Relaxed surfaces of Ca6Pb5 (Ibam)

Miller indices refer to the conventional cell with roughly a = 21.2 Å, b = 9.9 Å, c = 6.7 Å. A slab's termination, or an adsorbate's site, needn't be the most stable one. Unless it was free, the lattice is the bulk crystal's, which may come from another functional.

A (611) slab (48 Ca and 40 Pb atoms), relaxed in r2SCAN+rVV10 with the first 40 atoms held:
88
Lattice="12.0714 0 0 5.0296 19.563 0 0 0 27.0602" pbc="T T F"
Pb 16.179 18.378 11.352
Pb 5.461 1.035 11.586
Ca 14.413 12.833 11.554
Ca 2.845 3.227 11.842
Pb 13.381 9.072 11.769
Ca 5.273 15.37 11.753
Ca 11.325 15.36 11.759
Ca 8.802 5.651 11.867
Pb 7.912 8.751 11.965
Pb 5.501 6.07 12.19
Ca 4.611 9.17 12.289
Ca 10.568 11.594 12.313
Pb 12.103 5.749 12.387
Ca 7.117 19.024 12.397
Ca 13.169 19.015 12.402
Ca 11.071 1.989 12.601
Pb 7.952 13.786 12.57
Pb 14.335 16.007 12.804
Ca 6.958 3.28 13.319
Pb 9.796 17.577 13.436
Pb 4.958 12.065 13.624
Ca 2.766 6.799 13.741
Pb 12.491 13.636 14.256
Ca 10.725 8.091 14.459
Pb 6.802 15.857 14.49
Pb 9.692 4.33 14.673
Ca 7.637 10.618 14.664
Ca 13.656 10.628 14.658
Ca 16.258 18.049 14.747
Ca 5.114 0.91 14.772
Pb 4.223 4.01 14.87
Pb 1.812 1.328 15.095
Ca 12.994 4.428 15.193
Ca 6.879 6.852 15.218
Pb 8.415 1.008 15.292
Ca 9.481 14.273 15.307
Ca 15.5 14.283 15.301
Pb 4.263 9.044 15.474
Ca 12.412 16.81 15.506
Pb 10.646 11.265 15.709
Ca 15.07 12.75 7.868
Pb 2.706 3.87 8.607
Pb 8.76 5.375 8.584
Pb 6.975 1.083 8.655
Pb 5.389 14.486 8.704
Ca 3.886 0.876 8.799
Ca 10.143 0.609 8.946
Ca 12.309 10.625 9.013
Ca 6.069 17.577 8.963
Ca 6.733 8.005 9.15
Ca 8.932 13.786 9.099
Pb 12.237 13.693 9.172
Ca 11.675 4.215 9.387
Pb 3.483 9.911 9.361
Ca 5.855 4.096 9.46
Pb 9.005 10.485 9.479
Ca 14.367 16.142 9.579
Pb 1.002 1.337 9.788
Pb 11.181 17.905 9.863
Ca 2.788 6.752 9.968
Ca 10.607 7.841 10.273
Ca 6.179 11.773 10.421
Pb 8.708 2.845 10.533
Pb 8.402 16.492 10.878
Pb 6.352 13.151 16.183
Pb 13.087 7.234 16.527
Ca 8.574 17.87 16.639
Ca 11.189 2.239 16.788
Ca 6.936 3.328 17.092
Pb 3.573 11.738 17.197
Pb 8.723 8.743 17.272
Ca 12.458 13.501 17.481
Ca 3.869 5.984 17.6
Pb 5.749 19.158 17.582
Pb 6.241 0.169 17.699
Ca 10.121 5.865 17.674
Ca 2.991 2.075 17.91
Pb 14.588 15.95 17.888
Ca 5.822 15.856 17.961
Ca 14.516 19.017 18.047
Ca 11.653 9.471 18.114
Ca 8.685 12.066 18.097
Ca 5.838 9.203 18.261
Pb 2.749 8.997 18.406
Pb 9.365 15.157 18.356
Pb 13.035 4.705 18.476
Pb 7.018 6.209 18.454
Ca 11.755 16.892 19.192

A (211) slab (36 Ca and 30 Pb atoms), relaxed in r2SCAN+rVV10 with the first 26 atoms held:
66
Lattice="11.8683 0 0 2.3874 11.833 0 0 0 29.4306" pbc="T T F"
Ca 3.001 4.098 12.013
Ca 5.263 7.837 11.991
Ca 10.891 4.82 12.152
Pb 5.46 2.075 12.394
Pb 8.386 2.657 13.024
Ca 5.343 11.744 13.267
Ca 10.845 0.634 13.405
Ca 10.971 8.728 13.428
Pb 7.648 9.318 13.93
Pb 2.378 9.473 14.054
Pb 5.107 5.2 14.167
Pb 0.896 3.036 14.384
Ca 6.911 0.222 14.523
Ca 2.063 6.169 14.456
Ca 8.113 6.154 14.513
Ca 3.857 2.719 15.79
Ca 9.907 2.705 15.847
Ca 5.059 8.651 15.78
Pb 11.074 5.837 15.919
Pb 6.864 3.673 16.136
Pb 11.98 11.233 16.249
Pb 6.71 11.388 16.373
Ca 1 0.146 16.875
Ca 12.993 8.239 16.898
Ca 9.015 8.962 17.036
Pb 3.584 6.216 17.279
Pb 9.603 10.662 8.196
Pb 12.654 10.987 8.151
Ca 3.157 8.365 8.307
Ca 7.228 7.652 8.677
Pb 9.68 5.393 8.924
Ca 1.056 4.73 9.062
Pb 4.194 5.527 9.276
Ca 3.649 1.446 9.533
Ca 10.047 2.135 9.482
Pb 6.961 1.525 9.594
Ca 11.198 8.171 9.552
Pb 5.36 10.173 9.663
Ca 6.989 4.515 10.736
Ca 2.524 10.508 10.891
Pb 11.187 11.216 10.998
Ca 8.11 10.409 11.057
Pb 0.9 1.947 11.214
Pb 1.939 7.121 11.272
Pb 8.748 7.139 11.493
Pb 6.634 6.708 17.66
Ca 1.024 4.097 18.099
Ca 8.909 4.742 18.334
Ca 6.652 1.098 18.365
Pb 3.244 1.812 18.847
Pb 9.95 1.745 19.098
Pb 11.01 6.931 19.092
Pb 3.046 9.629 19.222
Ca 6.166 10.445 19.311
Ca 11.744 10.184 19.436
Ca 4.988 4.451 19.541
Pb 5.052 7.576 20.267
Ca 2.02 6.785 20.502
Ca 0.812 0.776 20.627
Ca 8.238 7.423 20.701
Pb 8.896 10.61 20.861
Pb 7.719 3.672 21.17
Ca 10.935 4.231 21.246
Pb 2.262 3.573 21.405
Ca 4.873 1.587 21.669
Ca 8.582 0.823 21.924

A (521) slab (48 Ca and 40 Pb atoms), relaxed in r2SCAN+rVV10 with the first 32 atoms held:
88
Lattice="15.1627 0 0 -5.4725 15.7907 0 0 0 27.339" pbc="T T F"
Pb 1.247 11.095 11.42
Ca 8.524 2.574 11.529
Ca 7.118 6.436 11.593
Pb 11.369 10.788 11.881
Ca 5.829 15.676 11.886
Pb 11.859 3.085 12.037
Ca 1.068 7.804 11.983
Ca 2.015 14.156 12.091
Ca 9.688 14.194 12.177
Pb 4.798 3.482 12.267
Pb 1.555 4.744 13.24
Ca 6.356 9.822 13.33
Ca -1.134 9.86 13.416
Ca 5.285 0.422 13.523
Pb 9.657 5.141 13.47
Ca 10.215 8.34 13.62
Pb 4.674 13.228 13.626
Ca 14.397 1.789 13.914
Ca 12.992 5.652 13.978
Pb 8.709 11.807 14.099
Pb -0.366 12.922 14.087
Pb 8.402 0.532 14.272
Pb -3.158 15.208 14.285
Ca 4.119 6.687 14.393
Ca 2.714 10.549 14.458
Pb 6.965 14.901 14.746
Ca 6.896 3.999 14.751
Ca -3.337 11.917 14.848
Pb 7.454 7.198 14.902
Ca 3.083 2.478 14.956
Ca 10.755 2.516 15.041
Pb 0.393 7.594 15.132
Pb 4.729 12.208 7.596
Ca 3.713 0.068 7.877
Ca 8.479 6.937 7.928
Pb -1.627 12.805 7.881
Ca 7.858 1.087 8.003
Pb 12.974 5.72 8.205
Pb 11.534 8.397 8.5
Ca 2.915 9.163 8.511
Ca 1.528 13.022 8.516
Pb 8.836 3.946 8.56
Pb 5.351 7.031 8.739
Pb 0.486 6.982 8.838
Ca 11.55 2.313 8.937
Ca 10.683 11.551 8.874
Ca 7.439 14.184 8.901
Ca 5.81 3.836 9.143
Pb -4.317 14.7 9.142
Ca -0.939 9.994 9.227
Ca 6.499 9.955 9.247
Pb 4.196 14.786 9.289
Pb 5.59 0.723 10.341
Pb 14.159 1.133 10.527
Ca 3.098 5.603 10.485
Ca 10.667 5.662 10.532
Pb 9.189 8.989 10.508
Ca -0.591 4.307 10.705
Ca 4.201 11.829 10.816
Pb -1.92 7.444 10.959
Ca -1.786 13.445 11.115
Ca 2.252 1.385 11.297
Pb 4.205 8.5 11.425
Pb 7.159 12.35 11.548
Pb 11.903 8.991 16.279
Ca 1.888 13.975 16.272
Ca 0.704 4.449 16.374
Ca 9.568 13.916 16.372
Pb 5.2 9.396 16.481
Ca 10.079 5.872 16.554
Ca 8.67 9.847 16.635
Pb 5.73 1.121 16.743
Ca 5.428 12.512 16.654
Pb 0.912 1.04 16.82
Pb 12.778 4.126 16.874
Pb 4.539 15.663 16.866
Ca -0.504 10.763 17.002
Pb 3.771 4.918 17.146
Ca -1.993 14.527 17.119
Pb 8.477 2.621 17.19
Ca 2.565 7.964 17.538
Ca 12.981 1.147 17.56
Ca 6.201 6.639 17.747
Ca -1.521 6.935 17.717
Pb 2.632 11.151 17.699
Pb -3.693 11.624 18.054
Ca 3.083 2.334 18.676
Pb 6.039 3.397 18.92

A (321) slab (36 Ca and 30 Pb atoms), relaxed in r2SCAN+rVV10 with the first 25 atoms held:
66
Lattice="11.8683 0 0 0.5117 16.7043 0 0 0 25.0579" pbc="T T F"
Ca 11.783 0.972 10.628
Pb 8.739 1.982 10.621
Pb 5.46 4.748 10.97
Pb 8.386 5.489 11.402
Ca 2.063 9.266 11.744
Pb 5.107 8.255 11.751
Ca 8.113 9.268 11.803
Pb 11.98 14.634 11.978
Pb 6.71 14.818 12.051
Ca 5.059 12.028 12.285
Ca 2.955 2.935 12.437
Ca 10.845 3.666 12.358
Ca 3.387 15.529 12.359
Pb 0.896 6.25 12.592
Pb 11.074 9.377 13.24
Ca 9.015 12.692 13.395
Ca 8.583 0.097 13.473
Ca 6.911 3.599 13.547
Ca 1.125 11.96 13.474
Pb 5.26 0.808 13.781
Pb 11.859 0.993 13.854
Ca 3.857 6.358 14.029
Ca 9.907 6.36 14.088
Pb 6.864 7.371 14.081
Pb 3.584 10.137 14.43
Pb 10.257 0.492 7.891
Pb 7.289 0.421 8.03
Ca 10.204 3.66 8.309
Pb 6.976 3.448 8.393
Ca 3.598 3.075 8.514
Pb 8.613 9.382 8.62
Pb 1.863 9.482 8.568
Ca 6.988 6.703 8.853
Ca 1.258 14.805 8.865
Ca 5.223 10.193 9.079
Ca 5.318 14.392 9.201
Pb 2.858 0.295 9.511
Ca 2.988 6.596 9.936
Pb 0.969 4.231 9.958
Ca 11.033 7.337 10.002
Pb 7.775 12.077 10.042
Ca 11.056 11.161 10.074
Pb 2.528 12.177 10.149
Ca 9.272 14.98 10.051
Ca 5.685 1.006 10.708
Pb 6.623 10.79 14.917
Ca 6.193 14.66 15.2
Pb 3.111 13.942 15.31
Ca 11.799 14.632 15.268
Ca 2.707 0.595 15.638
Pb 9.32 3.613 15.653
Ca 0.9 4.473 15.741
Pb 4.15 3.555 15.805
Ca 0.911 8.258 15.775
Ca 9.026 8.998 15.947
Pb 10.985 11.39 15.9
Pb 8.99 15.498 16.51
Ca 6.726 1.499 16.565
Ca 10.526 1.062 16.832
Ca 6.701 5.495 16.778
Ca 4.974 9.001 17.04
Pb 3.318 6.312 17.21
Ca 1.965 11.754 17.164
Pb 10.119 6.166 17.319
Pb 5.099 12.387 17.291
Ca 8.362 12.586 17.3

A (521) slab (48 Ca and 40 Pb atoms), relaxed in r2SCAN+rVV10 with the first 42 atoms held:
88
Lattice="15.1627 0 0 -5.4725 15.7907 0 0 0 25.5067" pbc="T T F"
Ca 10.761 5.71 10.465
Pb 14.062 1.028 10.605
Ca 3.27 5.747 10.551
Ca 4.218 12.1 10.659
Ca -0.543 4.227 10.756
Pb 9.079 9.116 10.761
Ca -1.833 13.467 11.049
Ca 2.234 1.539 11.113
Pb -2.049 7.694 11.234
Pb 4.038 8.809 11.222
Pb 1.247 11.095 11.42
Pb 7.334 12.209 11.407
Ca 8.524 2.574 11.529
Ca 7.118 6.436 11.593
Pb 11.369 10.788 11.881
Ca 5.829 15.676 11.886
Pb 11.859 3.085 12.037
Ca 1.068 7.804 11.983
Ca 2.015 14.156 12.091
Ca 9.688 14.194 12.177
Pb 4.798 3.482 12.267
Pb 1.555 4.744 13.24
Ca 6.356 9.822 13.33
Ca -1.134 9.86 13.416
Ca 5.285 0.422 13.523
Pb 9.657 5.141 13.47
Ca 10.215 8.34 13.62
Pb 4.674 13.228 13.626
Ca 14.397 1.789 13.914
Ca 12.992 5.652 13.978
Pb 8.709 11.807 14.099
Pb -0.366 12.922 14.087
Pb 8.402 0.532 14.272
Pb -3.158 15.208 14.285
Ca 4.119 6.687 14.393
Ca 2.714 10.549 14.458
Pb 6.965 14.901 14.746
Ca 6.896 3.999 14.751
Ca -3.337 11.917 14.848
Pb 7.454 7.198 14.902
Ca 3.083 2.478 14.956
Ca 10.755 2.516 15.041
Pb 4.673 12.379 7.448
Ca 3.64 0.406 7.817
Ca 0.038 1.703 7.756
Pb -1.674 12.968 7.839
Ca 7.736 1.24 7.96
Ca 8.526 7.07 7.962
Pb 13.128 5.826 8.31
Ca 2.957 9.285 8.271
Pb 2.265 3.686 8.417
Ca 1.468 13.15 8.481
Pb 11.473 8.427 8.636
Pb 8.647 4.09 8.682
Pb 0.733 6.781 8.683
Pb 5.438 7.189 8.767
Ca 7.355 14.171 8.844
Ca 10.638 11.569 8.896
Ca 11.344 2.32 8.969
Ca 5.505 3.853 9.022
Pb -4.349 14.703 8.971
Ca 6.507 10.104 9.119
Ca -0.957 10.009 9.205
Pb 4.141 14.992 9.226
Pb 5.557 0.688 10.359
Pb 0.796 7.537 15.148
Pb 11.903 9.025 16.281
Ca 1.838 14.007 16.302
Ca 9.536 13.912 16.388
Ca 0.848 4.372 16.485
Ca 10.172 5.906 16.538
Pb 5.23 9.314 16.536
Ca 5.406 12.447 16.61
Pb 0.915 1.037 16.74
Ca 8.689 9.846 16.663
Pb 5.62 1.445 16.823
Pb 12.869 4.136 16.825
Pb 4.571 15.589 16.87
Ca -0.587 10.866 17.026
Pb 4.088 4.54 17.09
Pb 8.388 2.4 17.197
Ca -2.077 14.731 17.235
Ca 12.99 1.155 17.545
Ca -1.382 6.986 17.547
Ca 2.714 7.819 17.69
Pb 2.554 11.048 17.668
Ca 6.315 6.522 17.751
Pb -3.792 11.637 18.059

A (512) slab (60 Ca and 50 Pb atoms), relaxed in r2SCAN+rVV10 with the first 38 atoms held:
110
Lattice="15.1627 0 0 4.0841 18.0712 0 0 0 27.5369" pbc="T T F"
Pb 3.881 4.748 11.512
Pb 8.922 4.195 11.55
Ca 8.841 0.387 11.802
Pb 13.047 15.038 11.856
Pb 8.068 9.271 12.062
Ca 2.727 7.619 12.392
Ca 17.668 11.608 12.399
Pb 5.506 0.296 12.517
Pb 15.129 9.331 12.517
Ca 2.746 2.008 12.641
Ca 7.052 16.09 12.634
Pb 12.567 0.355 12.971
Ca 11.794 9.24 13.232
Pb 11.672 12.66 13.178
Pb 1.591 4.879 13.521
Pb 11.713 5.432 13.483
Ca 6.604 3.142 13.639
Ca 14.095 3.097 13.721
Ca 8.555 12.133 13.721
Ca 8.743 6.648 13.816
Ca 18.366 15.683 13.816
Ca 10.694 15.639 13.898
Pb 15.707 13.901 14.016
Pb 5.585 13.349 14.054
Ca 5.504 9.541 14.305
Pb 5.626 6.121 14.359
Pb 0.647 0.354 14.565
Ca 10.247 2.691 14.903
Ca 14.553 16.773 14.896
Pb 7.708 0.414 15.02
Pb 2.169 9.449 15.02
Ca 14.793 7.172 15.138
Ca 14.571 11.162 15.144
Pb 9.23 9.509 15.475
Ca 4.373 0.322 15.735
Pb 4.251 3.742 15.681
Pb 13.417 14.033 16.025
Pb 8.376 14.585 15.986
Pb 5.058 17.998 7.608
Ca 13.832 2.135 7.883
Ca 17.787 15.975 8.085
Pb 7.727 12.262 8.312
Ca 9.745 3.279 8.4
Ca 4.186 12.022 8.408
Pb 8.467 0.403 8.521
Ca 2.315 2.721 8.616
Ca 13.839 15.547 8.618
Pb 13.006 5.164 8.719
Pb 7.571 5.562 8.68
Pb 16.098 5.702 8.778
Ca 4.049 6.489 8.797
Ca 7.112 9.052 8.791
Ca 6.48 15.267 8.764
Pb 16.491 13.178 9.104
Pb 11.511 0.287 9.395
Ca 16.168 9.333 9.435
Pb 11.477 13.649 9.414
Ca 10.196 16.65 9.842
Pb 3.194 0.061 9.978
Ca 6.118 2.568 10.015
Pb 12.924 9.098 10.019
Ca 10.151 10.89 10.15
Pb 4.258 9.382 10.2
Ca 10.405 6.853 10.322
Pb 15.145 3.467 10.69
Ca 15.091 0.076 10.837
Pb 8.819 13.855 10.842
Pb 3.95 14.4 10.819
Ca 14.031 12.057 10.978
Ca 11.909 3.059 11.176
Ca 6.191 11.876 11.198
Ca 16.076 15.645 11.322
Ca 6.352 6.69 11.353
Ca 14.185 6.437 11.482
Ca 3.113 12.344 16.055
Ca 1.222 3.136 16.215
Ca 10.947 12.091 16.184
Ca 11.107 6.905 16.339
Ca 5.389 15.721 16.361
Ca 3.267 6.724 16.559
Ca 13.285 0.634 16.7
Pb 13.349 4.38 16.718
Pb 8.479 4.926 16.694
Pb 17.316 15.314 16.847
Ca 6.893 11.928 17.215
Pb 13.04 9.398 17.337
Ca 7.147 7.89 17.387
Pb 4.374 9.682 17.517
Ca 11.18 16.212 17.522
Pb 10.02 0.648 17.559
Ca 7.102 2.13 17.694
Pb 1.703 0.422 18.142
Pb 5.822 5.132 18.123
Ca 16.293 9.447 18.102
Pb 15.97 5.603 18.432
Ca 10.186 9.729 18.746
Ca 13.249 12.292 18.74
Ca 10.818 3.513 18.773
Pb 16.362 13.078 18.758
Pb 4.292 13.616 18.818
Ca 3.459 3.233 18.919
Pb 9.727 13.218 18.856
Ca 14.983 16.059 18.92
Pb 4.747 0.307 19.016
Ca 13.113 6.759 19.129
Ca 7.553 15.501 19.137
Pb 9.571 6.519 19.225
Ca 14.674 2.806 19.452
Ca 18.629 16.646 19.654
Pb 12.24 0.783 19.929
